Relaxed structures: Fm-3m Al(110) on P21/c TlAsS2(001)

12 cells of Al(110) on 2 of TlAsS2(001), with [1-10] along [010]; the film is strained by +2.4% and +0.9% in the plane and −1.0% along its normal. The learned potential PET-MAD placed the film on the substrate, for up to three pairs of terminations. DFT then relaxed up to 6 Å on each side of the interface, with the rest of the substrate held and the rest of the film rigid, and the same atoms of each slab alone.

The interface (Al108As32S64Tl32), relaxed in r2SCAN+rVV10:
236
Lattice="0 11.3571 0 -12.2167 0 0 0 0 50.4" pbc="T T F"
Tl -7.015 9.481 7.55
Tl -0.906 9.481 7.55
Tl -10.259 6.407 7.952
Tl -4.151 6.407 7.952
S -10.162 9.422 8.306
S -4.054 9.422 8.306
As -9.111 1.173 8.505
As -3.002 1.173 8.505
S -6.935 0.839 8.579
S -0.827 0.839 8.579
S -9.2 3.429 8.889
S -3.091 3.429 8.889
S -7.188 6.226 8.918
S -1.08 6.226 8.918
As -6.943 3.897 9.107
As -0.835 3.897 9.107
As -9.913 9.609 10.468
As -3.805 9.609 10.468
S -9.702 0.56 10.685
S -3.594 0.56 10.685
S -7.659 9.102 10.704
S -1.551 9.102 10.704
S -9.957 6.428 10.949
S -3.849 6.428 10.949
As -7.794 6.805 11.078
As -1.686 6.805 11.078
S -6.682 3.759 11.275
S -0.573 3.759 11.275
Tl -6.63 0.82 11.586
Tl -0.522 0.82 11.586
Tl -9.858 3.651 12.133
Tl -3.749 3.651 12.133
Tl -11.49 7.809 13.444
Tl -5.382 7.809 13.444
Tl -8.738 10.733 14.019
Tl -2.63 10.733 14.019
S -8.555 7.803 14.289
S -2.447 7.803 14.289
As -7.4 4.686 14.434
As -1.292 4.686 14.434
S -11.342 5.039 14.606
S -5.234 5.039 14.606
S -7.569 2.408 14.808
S -1.461 2.408 14.808
S -11.759 10.925 14.999
S -5.65 10.925 14.999
As -11.445 1.879 15.15
As -5.337 1.879 15.15
As -8.357 7.557 16.448
As -2.249 7.557 16.448
S -8.044 5.246 16.599
S -1.935 5.246 16.599
S -6.125 8.087 16.79
S -0.017 8.087 16.79
S -8.46 10.718 16.992
S -2.352 10.718 16.992
As -6.294 10.365 17.164
As -0.186 10.365 17.164
S -11.248 2.125 17.31
S -5.139 2.125 17.31
Tl -11.065 5.054 17.579
Tl -4.956 5.054 17.579
Tl -8.312 2.131 18.154
Tl -2.204 2.131 18.154
Tl -9.973 9.226 19.405
Tl -3.865 9.226 19.405
Tl -7.221 6.303 19.98
Tl -1.112 6.303 19.98
S -7.038 9.232 20.25
S -0.929 9.232 20.25
As -11.991 0.992 20.395
As -5.883 0.992 20.395
S -9.825 0.639 20.567
S -3.717 0.639 20.567
S -12.16 3.27 20.77
S -6.052 3.27 20.77
S -10.242 6.111 20.96
S -4.133 6.111 20.96
As -9.928 3.8 21.111
As -3.82 3.8 21.111
As -6.84 9.478 22.409
As -0.732 9.478 22.409
S -6.527 0.432 22.56
S -0.418 0.432 22.56
S -10.716 8.949 22.751
S -4.608 8.949 22.751
S -6.943 6.318 22.953
S -0.835 6.318 22.953
As -10.885 6.671 23.125
As -4.777 6.671 23.125
S -9.731 3.554 23.271
S -3.622 3.554 23.271
Tl -9.547 0.624 23.54
Tl -3.439 0.624 23.54
Tl -6.795 3.548 24.115
Tl -0.687 3.548 24.115
Tl -8.229 7.786 25.538
Tl -2.205 7.788 25.543
Tl -5.479 10.316 26.004
Tl -11.664 10.522 26.139
As -10.483 4.618 26.302
As -4.632 4.591 26.445
S -2.481 4.974 26.408
As -8.25 1.703 26.519
S -10.483 2.287 26.469
S -4.538 2.283 26.537
S -8.32 5.022 26.477
S -11.296 7.635 26.532
As -2.325 1.758 26.626
S -8.519 10.92 26.842
S -5.226 7.543 27.08
S -2.611 10.994 27.165
S -11.165 4.894 28.534
As -11.378 7.239 28.697
Tl -6.555 1.926 29.016
Tl -0.109 1.908 29.065
Tl -1.998 4.706 29.095
As -4.803 7.278 29.246
S -11.834 10.36 29.202
Tl -8.192 4.878 29.341
S -4.984 4.944 29.423
S -9.213 7.708 29.433
S -2.503 7.688 29.375
S -5.3 10.366 29.514
As -9.641 10.695 29.523
As -3.095 10.934 29.575
S -9.494 1.672 29.714
S -3.358 1.798 30.039
Al -1.733 7.566 31.62
Al -5.36 1.913 31.732
Al -5.438 4.747 31.739
Al -9.6 7.516 31.721
Al -1.46 10.406 31.741
Al -1.654 1.877 31.768
Al -5.572 10.414 31.815
Al -9.623 1.927 31.933
Al -9.675 4.721 31.948
Al -1.54 4.714 31.924
Al -5.571 7.582 31.905
Al -9.645 10.354 32.006
Al -11.725 6.179 33.039
Al -11.735 8.925 33.03
Al -11.7 0.465 33.129
Al -7.555 0.488 33.129
Al -11.724 3.283 33.112
Al -7.535 3.322 33.104
Al -7.586 6.131 33.108
Al -7.599 8.975 33.13
Al -3.548 0.418 33.24
Al -3.536 3.333 33.235
Al -3.544 6.172 33.197
Al -3.54 8.995 33.164
Al -9.641 1.888 34.637
Al -5.573 1.893 34.584
Al -1.493 1.879 34.58
Al -9.663 4.717 34.607
Al -5.576 4.725 34.595
Al -1.493 4.732 34.628
Al -9.646 7.556 34.566
Al -5.572 7.562 34.616
Al -1.493 7.562 34.553
Al -9.66 10.407 34.643
Al -5.591 10.402 34.619
Al -1.49 10.395 34.565
Al -11.687 0.463 35.968
Al -7.615 0.465 35.968
Al -3.532 0.47 35.989
Al -11.683 3.298 35.968
Al -7.611 3.309 35.967
Al -3.539 3.298 35.985
Al -11.682 6.149 35.964
Al -7.618 6.141 35.963
Al -3.539 6.148 35.994
Al -11.685 8.978 35.967
Al -7.619 8.982 35.974
Al -3.531 8.977 35.988
Al -9.646 1.883 37.361
Al -5.574 1.883 37.361
Al -1.502 1.883 37.361
Al -9.646 4.722 37.361
Al -5.574 4.722 37.361
Al -1.502 4.722 37.361
Al -9.646 7.562 37.361
Al -5.574 7.562 37.361
Al -1.502 7.562 37.361
Al -9.646 10.401 37.361
Al -5.574 10.401 37.361
Al -1.502 10.401 37.361
Al -11.685 0.461 38.783
Al -7.612 0.461 38.783
Al -3.54 0.461 38.783
Al -11.685 3.3 38.783
Al -7.612 3.3 38.783
Al -3.54 3.3 38.783
Al -11.685 6.14 38.783
Al -7.612 6.14 38.783
Al -3.54 6.14 38.783
Al -11.685 8.979 38.783
Al -7.612 8.979 38.783
Al -3.54 8.979 38.783
Al -9.648 1.88 40.128
Al -5.575 1.88 40.128
Al -1.503 1.88 40.128
Al -9.648 4.72 40.128
Al -5.575 4.72 40.128
Al -1.503 4.72 40.128
Al -9.648 7.559 40.128
Al -5.575 7.559 40.128
Al -1.503 7.559 40.128
Al -9.648 10.398 40.128
Al -5.575 10.398 40.128
Al -1.503 10.398 40.128
Al -11.684 0.452 41.599
Al -7.611 0.452 41.599
Al -3.539 0.452 41.599
Al -11.684 3.291 41.599
Al -7.611 3.291 41.599
Al -3.539 3.291 41.599
Al -11.684 6.13 41.599
Al -7.611 6.13 41.599
Al -3.539 6.13 41.599
Al -11.684 8.97 41.599
Al -7.611 8.97 41.599
Al -3.539 8.97 41.599
Al -9.647 1.869 42.871
Al -5.575 1.869 42.871
Al -1.503 1.869 42.871
Al -9.647 4.709 42.871
Al -5.575 4.709 42.871
Al -1.503 4.709 42.871
Al -9.647 7.548 42.871
Al -5.575 7.548 42.871
Al -1.503 7.548 42.871
Al -9.647 10.387 42.871
Al -5.575 10.387 42.871
Al -1.503 10.387 42.871

The strained slab of Fm-3m Al(110) alone (Al108), relaxed in r2SCAN+rVV10:
108
Lattice="0 11.3571 0 -12.2167 0 0 0 0 25.6" pbc="T T F"
Al -9.647 1.891 7.237
Al -5.575 1.891 7.237
Al -1.502 1.891 7.237
Al -9.647 4.73 7.237
Al -5.575 4.73 7.237
Al -1.502 4.73 7.237
Al -9.647 7.569 7.237
Al -5.575 7.569 7.237
Al -1.502 7.569 7.237
Al -9.647 10.409 7.237
Al -5.575 10.409 7.237
Al -1.502 10.409 7.237
Al -11.683 0.471 8.561
Al -7.611 0.472 8.561
Al -3.538 0.472 8.561
Al -11.683 3.311 8.561
Al -7.611 3.311 8.561
Al -3.538 3.311 8.561
Al -11.683 6.15 8.561
Al -7.611 6.15 8.561
Al -3.538 6.15 8.561
Al -11.683 8.989 8.561
Al -7.611 8.989 8.561
Al -3.538 8.989 8.561
Al -9.647 1.893 9.997
Al -5.575 1.892 9.997
Al -1.502 1.893 9.997
Al -9.647 4.732 9.997
Al -5.575 4.732 9.997
Al -1.502 4.732 9.997
Al -9.647 7.571 9.997
Al -5.575 7.571 9.997
Al -1.502 7.571 9.997
Al -9.647 10.41 9.997
Al -5.575 10.41 9.997
Al -1.502 10.41 9.997
Al -11.683 0.474 11.403
Al -7.611 0.474 11.403
Al -3.538 0.474 11.403
Al -11.683 3.313 11.403
Al -7.611 3.313 11.403
Al -3.538 3.313 11.403
Al -11.683 6.153 11.403
Al -7.611 6.153 11.403
Al -3.538 6.153 11.403
Al -11.683 8.992 11.403
Al -7.611 8.992 11.403
Al -3.538 8.992 11.403
Al -9.646 1.896 12.794
Al -5.574 1.896 12.794
Al -1.502 1.896 12.794
Al -9.646 4.735 12.794
Al -5.574 4.735 12.794
Al -1.502 4.735 12.794
Al -9.646 7.575 12.794
Al -5.574 7.575 12.794
Al -1.502 7.575 12.794
Al -9.646 10.414 12.794
Al -5.574 10.414 12.794
Al -1.502 10.414 12.794
Al -11.685 0.474 14.216
Al -7.612 0.474 14.216
Al -3.54 0.474 14.216
Al -11.685 3.313 14.216
Al -7.612 3.313 14.216
Al -3.54 3.313 14.216
Al -11.685 6.153 14.216
Al -7.612 6.153 14.216
Al -3.54 6.153 14.216
Al -11.685 8.992 14.216
Al -7.612 8.992 14.216
Al -3.54 8.992 14.216
Al -9.648 1.893 15.561
Al -5.575 1.893 15.561
Al -1.503 1.893 15.561
Al -9.648 4.733 15.561
Al -5.575 4.733 15.561
Al -1.503 4.733 15.561
Al -9.648 7.572 15.561
Al -5.575 7.572 15.561
Al -1.503 7.572 15.561
Al -9.648 10.411 15.561
Al -5.575 10.411 15.561
Al -1.503 10.411 15.561
Al -11.684 0.464 17.032
Al -7.611 0.464 17.032
Al -3.539 0.464 17.032
Al -11.684 3.304 17.032
Al -7.611 3.304 17.032
Al -3.539 3.304 17.032
Al -11.684 6.143 17.032
Al -7.611 6.143 17.032
Al -3.539 6.143 17.032
Al -11.684 8.982 17.032
Al -7.611 8.982 17.032
Al -3.539 8.982 17.032
Al -9.647 1.882 18.304
Al -5.575 1.882 18.304
Al -1.503 1.882 18.304
Al -9.647 4.721 18.304
Al -5.575 4.721 18.304
Al -1.503 4.721 18.304
Al -9.647 7.561 18.304
Al -5.575 7.561 18.304
Al -1.503 7.561 18.304
Al -9.647 10.4 18.304
Al -5.575 10.4 18.304
Al -1.503 10.4 18.304
